Relaxed structures from a DFT study of F in place of O at the 180° domain wall on (010) in polar orthorhombic (Pca21) HfO2

They can include metastable forms and reference structures, such as a clean host or a free molecule. Learned potentials proposed many of the starting structures, and made any amorphous part.

The defect with the wall at one place (FHf56O111, charge +1), relaxed in r2SCAN+rVV10:
168
Lattice="5.0433 5.2312 0 -5.0433 5.2312 0 0.0001 0.0002 35.0619" pbc="T T T"
O -1.251 1.357 0.228
O -3.774 6.475 0.23
O 1.27 6.474 0.23
O -1.251 6.589 0.229
Hf 0.044 2.791 1.166
Hf -2.478 5.044 1.168
Hf 2.565 5.044 1.168
Hf 0.044 8.022 1.167
O -3.126 3.274 2.11
O 1.917 3.274 2.11
O -0.603 4.564 2.11
O -0.603 9.795 2.11
O -0.603 1.945 2.888
O -3.123 5.895 2.888
O 1.92 5.895 2.889
O -0.602 7.176 2.888
Hf 0.053 0.174 3.849
Hf 0.053 5.405 3.849
Hf -2.468 7.668 3.85
Hf 2.575 7.668 3.85
O -1.211 3.856 4.79
O -3.732 3.989 4.789
O 1.311 3.989 4.789
O -1.211 9.087 4.789
O 1.309 1.374 5.221
O -1.212 6.472 5.221
O 3.831 6.472 5.221
O 1.309 6.605 5.221
Hf 0.051 2.793 6.165
Hf -2.471 5.056 6.166
Hf 2.573 5.056 6.166
Hf 0.051 8.024 6.165
O -3.129 3.285 7.122
O 1.915 3.285 7.123
O -0.606 4.566 7.122
O -0.606 9.797 7.122
O -0.614 1.955 7.901
O -3.134 5.897 7.901
O 1.909 5.898 7.901
O -0.614 7.187 7.901
Hf 0.032 0.186 8.847
Hf 0.032 5.417 8.847
Hf -2.489 7.67 8.848
Hf 2.554 7.67 8.848
O 1.256 3.871 9.781
O -1.266 3.987 9.78
O 3.777 3.987 9.78
O 1.256 9.102 9.781
O 1.284 1.375 10.236
O -1.238 6.484 10.238
O 3.806 6.484 10.238
O 1.284 6.606 10.237
Hf -0.018 2.804 11.146
Hf -2.539 5.058 11.147
Hf 2.504 5.058 11.148
Hf -0.018 8.034 11.147
O -1.889 3.292 12.119
O 3.154 3.292 12.12
O 0.631 4.572 12.12
O 0.631 9.803 12.119
O 0.612 1.96 12.893
O -1.912 5.905 12.895
O 3.132 5.907 12.894
O 0.611 7.192 12.895
Hf -0.049 0.19 13.827
Hf -0.049 5.417 13.829
Hf -2.572 7.681 13.828
Hf 2.473 7.682 13.829
O 1.22 3.863 14.802
O -1.302 4.005 14.805
O 3.742 4.006 14.803
O 1.22 9.1 14.802
O -1.314 1.396 15.223
O -3.837 6.477 15.228
O 1.207 6.479 15.225
O -1.315 6.627 15.226
Hf 2.474 5.074 16.148
Hf -0.05 8.039 16.141
Hf -0.047 2.799 16.155
Hf -2.569 5.073 16.152
O 0.628 4.562 17.143
O -1.887 3.318 17.155
O 3.16 3.321 17.159
O 0.636 9.788 17.162
O 0.617 1.952 17.902
O -1.911 5.928 17.891
O 3.137 5.924 17.883
O 0.612 7.187 17.883
Hf -0.066 0.187 18.842
Hf -0.06 5.438 18.82
Hf -2.578 7.692 18.837
Hf 2.437 7.687 18.823
O 1.202 3.883 19.791
O -1.316 4.023 19.813
O 3.723 4.025 19.847
O 1.205 9.098 19.841
O -1.345 1.417 20.213
O 1.186 6.468 20.236
O -1.331 6.641 20.234
O 1.179 1.269 20.275
Hf -0.1 2.857 21.062
Hf -2.584 5.084 21.19
Hf 2.463 5.079 21.187
Hf -0.061 8.027 21.186
O -1.863 3.325 22.181
O 3.159 3.318 22.208
O 0.644 4.5 22.18
O -4.398 4.578 22.203
F 0.618 1.95 22.867
O -1.907 5.945 22.901
O 3.209 5.935 22.879
O 0.638 7.147 22.887
Hf 4.961 5.306 23.932
Hf -0.053 5.381 23.875
Hf -2.488 7.69 23.942
Hf 2.469 7.665 23.873
O 1.204 3.794 24.822
O -1.322 4.004 24.838
O 3.729 3.985 24.866
O 1.196 9.026 24.857
O -1.298 1.375 25.234
O -3.822 6.429 25.151
O 1.221 6.418 25.231
O -1.287 6.614 25.261
Hf -0.056 2.769 26.226
Hf -2.573 5.047 26.232
Hf 2.457 5.053 26.259
Hf -0.025 7.982 26.267
O -1.881 3.286 27.184
O 0.64 4.53 27.186
O -1.873 8.515 27.189
O 0.641 9.769 27.182
O 0.676 1.898 27.886
O -1.851 5.907 27.906
O 3.187 5.912 27.915
O 0.681 7.13 27.923
Hf -0.023 0.156 28.922
Hf -0.026 5.382 28.929
Hf -2.546 7.659 28.917
Hf 2.504 7.665 28.93
O 1.226 3.829 29.845
O 3.749 3.988 29.847
O 1.227 9.064 29.846
O -1.295 3.987 29.851
O -1.275 1.367 30.267
O -3.802 6.454 30.261
O 1.244 6.454 30.271
O -1.279 6.596 30.265
Hf -0.028 2.78 31.248
Hf -2.554 5.044 31.248
Hf 2.493 5.042 31.246
Hf -0.03 8.01 31.245
O -1.892 3.269 32.178
O 0.63 4.555 32.178
O -1.892 8.499 32.178
O 0.629 9.787 32.177
O 0.653 1.935 32.951
O -1.872 5.891 32.952
O 3.172 5.891 32.95
O 0.649 7.168 32.953
Hf -0.002 0.17 33.928
Hf -0.002 5.402 33.928
Hf -2.523 7.658 33.929
Hf 2.519 7.658 33.928
O -1.224 3.855 34.836
O -3.745 3.977 34.835
O 1.299 3.977 34.835
O -1.224 9.086 34.836

The defect with the wall at one place (FHf56O111, charge +1), relaxed in r2SCAN+rVV10:
168
Lattice="5.0433 5.2312 0 -5.0433 5.2312 0 0.0001 0.0002 35.0619" pbc="T T T"
O -1.223 1.374 0.227
O -3.745 6.483 0.228
O 1.298 6.483 0.229
O -1.223 6.605 0.227
Hf 0.078 2.803 1.136
Hf -2.443 5.057 1.139
Hf 2.6 5.057 1.138
Hf 0.079 8.033 1.138
O -3.092 3.291 2.111
O 1.95 3.291 2.11
O -0.57 4.57 2.11
O -0.57 9.802 2.11
O -0.551 1.958 2.883
O -3.071 5.906 2.884
O 1.973 5.904 2.885
O -0.55 7.19 2.885
Hf 0.11 0.188 3.818
Hf 0.111 5.415 3.82
Hf -2.411 7.681 3.82
Hf 2.634 7.679 3.819
O -1.158 3.861 4.793
O -3.679 4.005 4.793
O 1.363 4.004 4.795
O -1.158 9.098 4.793
O -1.144 1.244 5.219
O -1.145 6.478 5.215
O -3.667 6.626 5.214
O 1.377 6.626 5.216
Hf 0.109 2.798 6.146
Hf -2.411 5.072 6.139
Hf 2.631 5.072 6.143
Hf 0.112 8.037 6.132
O 1.949 3.317 7.146
O -0.566 4.561 7.135
O -3.098 3.32 7.15
O -0.574 9.786 7.153
O -0.555 1.951 7.894
O -3.075 5.922 7.875
O 1.972 5.927 7.883
O -0.55 7.186 7.875
Hf 0.129 0.186 8.832
Hf 0.122 5.436 8.811
Hf -2.374 7.686 8.814
Hf 2.64 7.691 8.829
O -1.14 3.881 9.783
O -3.661 4.024 9.838
O 1.377 4.021 9.805
O -1.143 9.096 9.832
O -1.123 6.467 10.228
O -3.636 6.647 10.204
O 1.394 6.64 10.226
O -1.116 1.268 10.266
Hf 0.162 2.855 11.054
Hf -2.402 5.077 11.178
Hf 2.646 5.083 11.181
Hf 0.123 8.025 11.178
O -3.098 3.318 12.201
O 1.925 3.325 12.172
O -0.583 4.498 12.172
O -0.583 9.809 12.194
F -0.555 1.949 12.858
O -3.146 5.934 12.871
O 1.968 5.944 12.893
O -0.575 7.147 12.88
Hf -4.899 5.305 13.924
Hf 0.114 5.379 13.867
Hf -2.407 7.664 13.865
Hf 2.55 7.689 13.934
O -1.143 3.793 14.814
O 1.384 4.003 14.83
O -1.134 9.025 14.849
O -3.667 3.984 14.858
O 3.883 6.427 15.143
O -1.159 6.418 15.223
O -3.684 6.605 15.225
O 1.348 6.613 15.253
Hf 0.118 2.768 16.218
Hf 2.634 5.046 16.224
Hf -2.396 5.053 16.252
Hf 0.087 7.982 16.26
O -3.109 3.284 17.182
O 1.942 3.285 17.177
O -0.579 4.53 17.178
O -0.581 9.768 17.174
O -0.616 1.897 17.878
O -3.126 5.912 17.907
O 1.912 5.907 17.899
O -0.62 7.13 17.915
Hf 0.084 0.155 18.914
Hf 0.087 5.381 18.922
Hf -2.443 7.665 18.923
Hf 2.607 7.658 18.91
O -1.165 3.829 19.837
O -3.688 3.987 19.84
O 1.356 3.987 19.844
O -1.166 9.063 19.839
O -1.183 6.453 20.264
O 3.863 6.454 20.253
O -3.707 6.598 20.259
O 1.34 6.596 20.257
Hf 0.089 2.779 21.241
Hf -2.433 5.041 21.239
Hf 2.614 5.044 21.241
Hf 0.091 8.01 21.238
O -3.091 3.267 22.171
O 1.952 3.269 22.171
O -0.57 4.555 22.17
O -0.568 9.787 22.17
O -0.593 1.934 22.943
O -3.112 5.891 22.943
O 1.932 5.89 22.944
O -0.589 7.167 22.945
Hf 0.062 0.17 23.921
Hf 0.062 5.402 23.92
Hf -2.459 7.658 23.921
Hf 2.583 7.658 23.922
O 1.284 3.854 24.828
O -1.239 3.976 24.827
O 3.805 3.977 24.827
O 1.283 9.085 24.828
O -1.21 6.474 25.284
O 3.833 6.474 25.284
O -3.732 6.588 25.282
O 1.311 6.588 25.283
Hf 0.016 2.79 26.22
Hf -2.506 5.044 26.222
Hf 2.537 5.044 26.222
Hf 0.016 8.021 26.221
O -1.857 3.273 27.164
O -4.38 4.563 27.164
O 0.663 4.563 27.164
O -1.858 8.505 27.164
O 0.662 1.944 27.942
O -1.861 5.894 27.943
O 3.182 5.894 27.942
O 0.662 7.175 27.942
Hf 0.006 0.174 28.903
Hf 0.006 5.405 28.903
Hf -2.515 7.667 28.904
Hf 2.528 7.668 28.904
O 1.271 3.855 29.843
O -1.251 3.988 29.843
O 3.792 3.988 29.843
O 1.271 9.086 29.843
O -1.249 1.373 30.274
O -3.772 6.471 30.275
O 1.272 6.471 30.275
O -1.249 6.604 30.275
Hf 0.009 2.792 31.219
Hf -2.513 5.055 31.219
Hf 2.53 5.055 31.219
Hf 0.009 8.023 31.219
O -1.855 3.284 32.176
O -4.378 4.565 32.175
O 0.666 4.565 32.175
O -1.855 8.515 32.175
O 0.674 1.954 32.954
O -1.848 5.897 32.954
O 3.195 5.897 32.954
O 0.674 7.186 32.954
Hf 0.028 0.184 33.901
Hf 0.028 5.416 33.9
Hf -2.493 7.669 33.901
Hf 2.55 7.669 33.901
O -1.196 3.87 34.834
O -3.717 3.986 34.833
O 1.327 3.986 34.833
O -1.196 9.101 34.834

The defect with the wall at one place (FHf56O111, charge +1), relaxed in r2SCAN+rVV10:
168
Lattice="5.0433 5.2312 0 -5.0433 5.2312 0 0.0001 0.0002 35.0619" pbc="T T T"
O -1.264 1.366 0.23
O -3.786 6.479 0.231
O 1.257 6.479 0.231
O -1.264 6.597 0.23
Hf 0.032 2.797 1.154
Hf -2.489 5.051 1.155
Hf 2.554 5.051 1.155
Hf 0.032 8.028 1.154
O -3.139 3.283 2.111
O 1.905 3.283 2.111
O -0.616 4.568 2.11
O -0.616 9.799 2.11
O -0.609 1.954 2.889
O -3.129 5.899 2.889
O 1.914 5.9 2.889
O -0.609 7.185 2.889
Hf 0.045 0.181 3.836
Hf 0.045 5.413 3.835
Hf -2.476 7.674 3.837
Hf 2.567 7.674 3.837
O -1.223 3.863 4.79
O -3.744 3.995 4.79
O 1.299 3.995 4.789
O -1.223 9.095 4.79
O 1.304 1.381 5.221
O -1.217 6.477 5.222
O 3.827 6.478 5.221
O 1.304 6.613 5.221
Hf 0.042 2.799 6.151
Hf -2.48 5.063 6.152
Hf 2.563 5.063 6.153
Hf 0.042 8.029 6.152
O -3.139 3.294 7.123
O 1.905 3.294 7.122
O -0.617 4.569 7.123
O -0.616 9.801 7.122
O -0.618 1.964 7.899
O -3.14 5.903 7.901
O 1.905 5.902 7.902
O -0.618 7.194 7.901
Hf 0.027 0.195 8.832
Hf 0.027 5.422 8.835
Hf -2.496 7.675 8.835
Hf 2.55 7.677 8.835
O 1.252 3.876 9.779
O -1.27 3.991 9.782
O 3.773 3.992 9.779
O 1.252 9.114 9.78
O 1.28 1.382 10.24
O -1.242 6.489 10.238
O 3.802 6.488 10.236
O 1.28 6.618 10.236
Hf -0.024 2.807 11.139
Hf -2.545 5.065 11.136
Hf 2.497 5.065 11.133
Hf -0.026 8.046 11.125
O -1.896 3.3 12.121
O 3.15 3.303 12.125
O 0.619 4.581 12.109
O 0.626 9.805 12.127
O 0.601 1.966 12.906
O -1.927 5.913 12.895
O 3.12 5.908 12.888
O 0.596 7.203 12.888
Hf -0.062 0.19 13.827
Hf -0.056 5.441 13.805
Hf -2.574 7.688 13.822
Hf 2.441 7.682 13.808
O 1.208 3.889 14.77
O -1.31 4.016 14.791
O 3.729 4.018 14.826
O 1.211 9.104 14.819
O -1.337 1.411 15.201
O 1.193 6.472 15.224
O -1.324 6.636 15.222
O 1.187 1.274 15.263
Hf -0.093 2.858 16.043
Hf -2.578 5.083 16.171
Hf 2.47 5.077 16.168
Hf -0.054 8.027 16.167
O -1.86 3.324 17.16
O 3.162 3.316 17.189
O 0.647 4.5 17.16
O -4.396 4.579 17.183
F 0.617 1.95 17.85
O -1.906 5.944 17.885
O 3.207 5.932 17.864
O 0.638 7.149 17.871
Hf 4.963 5.305 18.914
Hf -0.051 5.381 18.857
Hf -2.486 7.69 18.923
Hf 2.471 7.665 18.855
O 1.206 3.794 19.804
O -1.321 4.003 19.819
O 3.73 3.984 19.848
O 1.197 9.026 19.838
O -3.82 6.428 20.133
O -1.297 1.374 20.216
O 1.222 6.418 20.213
O -1.285 6.614 20.243
Hf -0.055 2.769 21.208
Hf -2.571 5.047 21.214
Hf 2.459 5.053 21.241
Hf -0.024 7.982 21.249
O -1.878 3.288 22.168
O 0.643 4.529 22.17
O -1.87 8.517 22.174
O 0.645 9.767 22.166
O 0.677 1.896 22.866
O -1.85 5.909 22.887
O 3.188 5.914 22.895
O 0.682 7.128 22.903
Hf -0.026 0.154 23.904
Hf -0.029 5.38 23.911
Hf -2.55 7.66 23.899
Hf 2.501 7.667 23.912
O 1.221 3.825 24.834
O -1.3 3.992 24.84
O 3.744 3.992 24.836
O 1.222 9.059 24.835
O -1.278 1.373 25.246
O -3.805 6.448 25.24
O -1.282 6.603 25.244
O 1.241 6.448 25.251
Hf -0.03 2.776 26.235
Hf -2.555 5.048 26.235
Hf 2.492 5.046 26.233
Hf -0.032 8.007 26.232
O -1.871 3.285 27.184
O 0.651 4.539 27.184
O -1.871 8.515 27.184
O 0.649 9.771 27.183
O 0.666 1.915 27.917
O -1.858 5.91 27.917
O 3.185 5.911 27.916
O 0.662 7.149 27.918
Hf -0.023 0.163 28.914
Hf -0.023 5.394 28.913
Hf -2.544 7.667 28.915
Hf 2.498 7.667 28.914
O 1.232 3.841 29.848
O -1.291 3.991 29.848
O 3.753 3.991 29.848
O 1.232 9.072 29.849
O -1.282 1.371 30.269
O -3.804 6.462 30.27
O 1.239 6.461 30.27
O -1.282 6.602 30.27
Hf -0.031 2.786 31.234
Hf -2.552 5.049 31.235
Hf 2.491 5.049 31.235
Hf -0.03 8.017 31.234
O -1.894 3.276 32.179
O 3.149 3.276 32.179
O 0.626 4.561 32.179
O 0.626 9.792 32.179
O 0.639 1.945 32.954
O -1.883 5.895 32.954
O 3.16 5.895 32.954
O 0.639 7.176 32.954
Hf -0.012 0.178 33.915
Hf -0.012 5.409 33.916
Hf -2.534 7.664 33.916
Hf 2.509 7.665 33.916
O -1.237 3.863 34.837
O -3.758 3.982 34.836
O 1.285 3.982 34.836
O -1.237 9.095 34.837

The defect with the wall at one place (FHf56O111, charge +1), relaxed in r2SCAN+rVV10:
168
Lattice="5.0433 5.2312 0 -5.0433 5.2312 0 0.0001 0.0002 35.0619" pbc="T T T"
O -1.268 1.367 0.229
O -3.79 6.481 0.23
O 1.253 6.481 0.23
O -1.268 6.598 0.229
Hf 0.028 2.798 1.154
Hf -2.494 5.053 1.155
Hf 2.55 5.053 1.155
Hf 0.028 8.029 1.154
O -3.146 3.286 2.112
O 1.898 3.286 2.112
O -0.623 4.568 2.112
O -0.623 9.8 2.112
O -0.616 1.955 2.887
O -3.136 5.902 2.888
O 1.907 5.902 2.888
O -0.616 7.186 2.887
Hf 0.041 0.183 3.835
Hf 0.041 5.414 3.835
Hf -2.48 7.677 3.836
Hf 2.563 7.676 3.836
O -1.228 3.862 4.795
O -3.749 4.001 4.795
O 1.294 4.001 4.795
O -1.228 9.093 4.795
O 1.299 1.39 5.218
O -1.222 6.473 5.218
O 3.822 6.474 5.218
O 1.299 6.622 5.218
Hf 0.034 2.798 6.154
Hf -2.489 5.069 6.156
Hf 2.555 5.069 6.157
Hf 0.033 8.029 6.155
O -3.172 3.313 7.145
O 1.872 3.312 7.144
O -0.649 4.556 7.145
O -0.648 9.788 7.144
O -0.643 1.951 7.884
O -3.164 5.923 7.884
O 1.88 5.922 7.884
O -0.644 7.181 7.884
Hf 0.034 0.19 8.835
Hf 0.032 5.419 8.836
Hf -2.489 7.686 8.837
Hf 2.556 7.688 8.838
O -1.239 3.868 9.813
O -3.758 4.013 9.811
O 1.284 4.009 9.809
O -1.237 9.1 9.809
O 1.299 1.395 10.236
O -1.222 6.484 10.234
O 3.822 6.482 10.235
O 1.298 6.63 10.23
Hf 0.033 2.805 11.163
Hf -2.49 5.077 11.162
Hf 2.553 5.072 11.153
Hf 0.032 8.041 11.151
O -3.159 3.313 12.144
O 1.897 3.303 12.139
O -0.63 4.577 12.139
O 4.409 4.578 12.15
O -0.626 1.974 12.924
O -3.146 5.91 12.932
O 1.883 5.919 12.9
O -0.627 7.214 12.914
Hf 0.022 0.19 13.849
Hf 0.019 5.45 13.829
Hf -2.497 7.686 13.847
Hf 2.523 7.672 13.836
O 1.24 3.9 14.767
O -1.28 3.999 14.784
O 3.765 3.993 14.82
O 1.246 9.114 14.817
O 3.79 6.492 15.24
O 1.272 1.411 15.287
O -1.246 6.49 15.253
O 1.274 6.609 15.254
Hf -0.067 2.863 16.044
Hf -2.551 5.072 16.175
Hf 2.501 5.063 16.172
Hf -0.026 8.03 16.171
O -1.867 3.299 17.144
O 0.638 4.515 17.145
O 3.156 3.294 17.173
O -4.407 4.597 17.164
F 0.596 1.96 17.872
O -1.919 5.923 17.909
O 3.183 5.909 17.894
O 0.619 7.162 17.898
Hf 4.971 5.306 18.917
Hf -0.042 5.381 18.863
Hf -2.478 7.682 18.926
Hf 2.477 7.658 18.861
O 1.217 3.798 19.799
O -1.31 3.993 19.816
O 3.741 3.974 19.845
O 1.207 9.032 19.835
O -3.812 6.432 20.14
O -1.286 1.367 20.223
O 1.232 6.422 20.223
O -1.276 6.606 20.25
Hf -0.045 2.768 21.207
Hf -2.562 5.044 21.214
Hf 2.469 5.049 21.241
Hf -0.015 7.981 21.25
O -1.874 3.284 22.166
O 0.648 4.529 22.168
O -1.865 8.513 22.173
O 0.65 9.767 22.164
O 0.679 1.896 22.87
O -1.849 5.905 22.89
O 3.189 5.911 22.898
O 0.683 7.129 22.907
Hf -0.022 0.153 23.904
Hf -0.024 5.379 23.911
Hf -2.545 7.658 23.9
Hf 2.505 7.665 23.912
O 1.225 3.824 24.834
O -1.296 3.99 24.84
O 3.748 3.99 24.835
O 1.226 9.059 24.835
O -1.274 1.371 25.246
O -3.801 6.447 25.241
O -1.278 6.601 25.245
O 1.245 6.447 25.252
Hf -0.026 2.775 26.235
Hf -2.551 5.047 26.235
Hf 2.496 5.044 26.233
Hf -0.028 8.006 26.232
O -1.869 3.284 27.184
O 0.653 4.539 27.184
O -1.869 8.513 27.184
O 0.651 9.771 27.183
O 0.667 1.915 27.917
O -1.857 5.909 27.918
O 3.186 5.91 27.916
O 0.663 7.148 27.919
Hf -0.022 0.162 28.914
Hf -0.022 5.394 28.913
Hf -2.543 7.666 28.915
Hf 2.498 7.666 28.914
O 1.232 3.84 29.848
O -1.291 3.991 29.848
O 3.753 3.991 29.848
O 1.232 9.072 29.848
O -1.282 1.371 30.269
O -3.804 6.461 30.27
O 1.239 6.461 30.27
O -1.282 6.602 30.27
Hf -0.031 2.787 31.234
Hf -2.552 5.049 31.235
Hf 2.491 5.049 31.235
Hf -0.031 8.018 31.234
O -1.895 3.276 32.179
O 3.148 3.277 32.179
O 0.625 4.561 32.178
O 0.625 9.793 32.178
O 0.637 1.945 32.953
O -1.885 5.895 32.954
O 3.158 5.896 32.954
O 0.638 7.176 32.953
Hf -0.015 0.179 33.915
Hf -0.015 5.41 33.915
Hf -2.537 7.665 33.916
Hf 2.507 7.665 33.916
O -1.24 3.864 34.837
O -3.761 3.983 34.836
O 1.282 3.983 34.836
O -1.24 9.096 34.837

The defect with the wall at one place (FHf56O111, charge +1), relaxed in r2SCAN+rVV10:
168
Lattice="5.0433 5.2312 0 -5.0433 5.2312 0 0.0001 0.0002 35.0619" pbc="T T T"
O -1.214 1.365 0.225
O -3.737 6.479 0.226
O 1.307 6.479 0.226
O -1.214 6.597 0.225
Hf 0.084 2.796 1.15
Hf 0.084 8.027 1.15
Hf -2.438 5.051 1.151
Hf 2.605 5.051 1.151
O -3.089 3.283 2.109
O 1.954 3.283 2.109
O -0.566 4.566 2.109
O -0.566 9.797 2.109
O -0.556 1.952 2.883
O -3.076 5.9 2.884
O 1.967 5.901 2.884
O -0.556 7.183 2.883
Hf 0.104 0.179 3.832
Hf 0.104 5.411 3.831
Hf -2.417 7.674 3.832
Hf 2.626 7.674 3.833
O -1.163 3.858 4.793
O -3.684 3.999 4.793
O 1.359 3.999 4.793
O -1.163 9.089 4.793
O -1.157 1.239 5.214
O -1.157 6.47 5.215
O -3.679 6.619 5.214
O 1.364 6.619 5.215
Hf 0.1 2.795 6.151
Hf -2.422 5.066 6.153
Hf 2.621 5.065 6.153
Hf 0.1 8.026 6.153
O -3.106 3.311 7.145
O 1.937 3.31 7.144
O -0.584 4.552 7.145
O -0.583 9.784 7.144
O -0.574 1.944 7.879
O -3.094 5.921 7.879
O 1.95 5.92 7.88
O -0.573 7.176 7.88
Hf 0.108 0.186 8.832
Hf 0.108 5.413 8.834
Hf -2.414 7.685 8.834
Hf 2.632 7.683 8.833
O -1.161 3.856 9.814
O -3.682 4.012 9.814
O 1.361 4.01 9.815
O -1.161 9.093 9.814
O -1.144 1.24 10.231
O -1.145 6.475 10.227
O -3.667 6.631 10.226
O 1.377 6.631 10.228
Hf 0.11 8.037 11.149
Hf 0.107 2.798 11.164
Hf -2.414 5.074 11.157
Hf 2.628 5.074 11.161
O -3.102 3.321 12.167
O 1.946 3.317 12.162
O -0.569 4.562 12.151
O -0.578 9.787 12.169
O -0.565 1.952 12.911
O -3.084 5.923 12.893
O 1.963 5.927 12.9
O -0.559 7.188 12.893
Hf 0.116 0.187 13.85
Hf 0.109 5.439 13.829
Hf -2.387 7.685 13.833
Hf 2.628 7.69 13.847
O -1.156 3.887 14.793
O -3.677 4.018 14.849
O 1.364 4.016 14.812
O -1.157 9.102 14.845
O -1.138 6.476 15.25
O -3.651 6.639 15.225
O 1.379 6.631 15.248
O -1.132 1.275 15.285
Hf 0.151 2.859 16.065
Hf -2.414 5.073 16.191
Hf 2.634 5.08 16.196
Hf 0.111 8.03 16.193
O -3.076 3.296 17.187
O 1.944 3.305 17.157
O -0.565 4.52 17.16
O -0.566 9.83 17.186
F -0.546 1.975 17.898
O -3.141 5.91 17.91
O 1.965 5.917 17.934
O -0.574 7.173 17.922
Hf -4.946 5.312 18.944
Hf 0.064 5.391 18.885
Hf -2.455 7.654 18.88
Hf 2.51 7.679 18.944
O 1.272 3.841 19.801
O -1.257 3.959 19.786
O 3.797 3.955 19.831
O 1.254 9.068 19.834
O 3.835 6.474 20.17
O -1.216 6.455 20.254
O -3.737 6.575 20.253
O 1.295 6.585 20.282
Hf 0.015 2.779 21.211
Hf -2.498 5.044 21.23
Hf 2.528 5.038 21.203
Hf -0.02 7.993 21.253
O -1.861 3.259 22.132
O -4.384 4.551 22.145
O 0.66 4.553 22.141
O -1.876 8.494 22.155
O 0.669 1.925 22.912
O -1.847 5.892 22.919
O 3.198 5.901 22.89
O 0.661 7.156 22.936
Hf 0.005 0.16 23.9
Hf 0.01 5.383 23.91
Hf -2.52 7.659 23.914
Hf 2.529 7.66 23.902
O 1.258 3.834 24.831
O -1.264 3.981 24.825
O 3.779 3.986 24.826
O 1.261 9.067 24.827
O -1.246 1.367 25.241
O -3.768 6.452 25.249
O 1.281 6.45 25.251
O -1.243 6.595 25.252
Hf 0.005 2.774 26.23
Hf -2.515 5.044 26.229
Hf 2.531 5.045 26.231
Hf 0.009 8.008 26.226
O -1.835 3.282 27.177
O -4.358 4.54 27.177
O 0.686 4.539 27.178
O -1.834 8.513 27.177
O 0.7 1.918 27.916
O -1.825 5.905 27.917
O 3.223 5.908 27.914
O 0.7 7.149 27.914
Hf 0.019 0.163 28.91
Hf 0.017 5.394 28.909
Hf -2.504 7.665 28.91
Hf 2.539 7.665 28.911
O 1.274 3.841 29.843
O -1.248 3.989 29.843
O 3.795 3.99 29.843
O 1.274 9.072 29.844
O -1.239 1.37 30.265
O -3.761 6.461 30.266
O 1.282 6.461 30.265
O -1.239 6.601 30.266
Hf 0.014 2.785 31.23
Hf -2.507 5.049 31.231
Hf 2.535 5.049 31.231
Hf 0.014 8.017 31.23
O -1.848 3.276 32.175
O -4.371 4.56 32.174
O 0.672 4.56 32.174
O -1.848 8.508 32.175
O 0.687 1.945 32.949
O -1.836 5.894 32.95
O 3.208 5.894 32.949
O 0.687 7.176 32.949
Hf 0.037 0.178 33.911
Hf 0.036 5.409 33.912
Hf -2.485 7.663 33.913
Hf 2.558 7.663 33.913
O -1.187 3.862 34.833
O -3.708 3.982 34.832
O 1.336 3.982 34.832
O -1.187 9.094 34.833
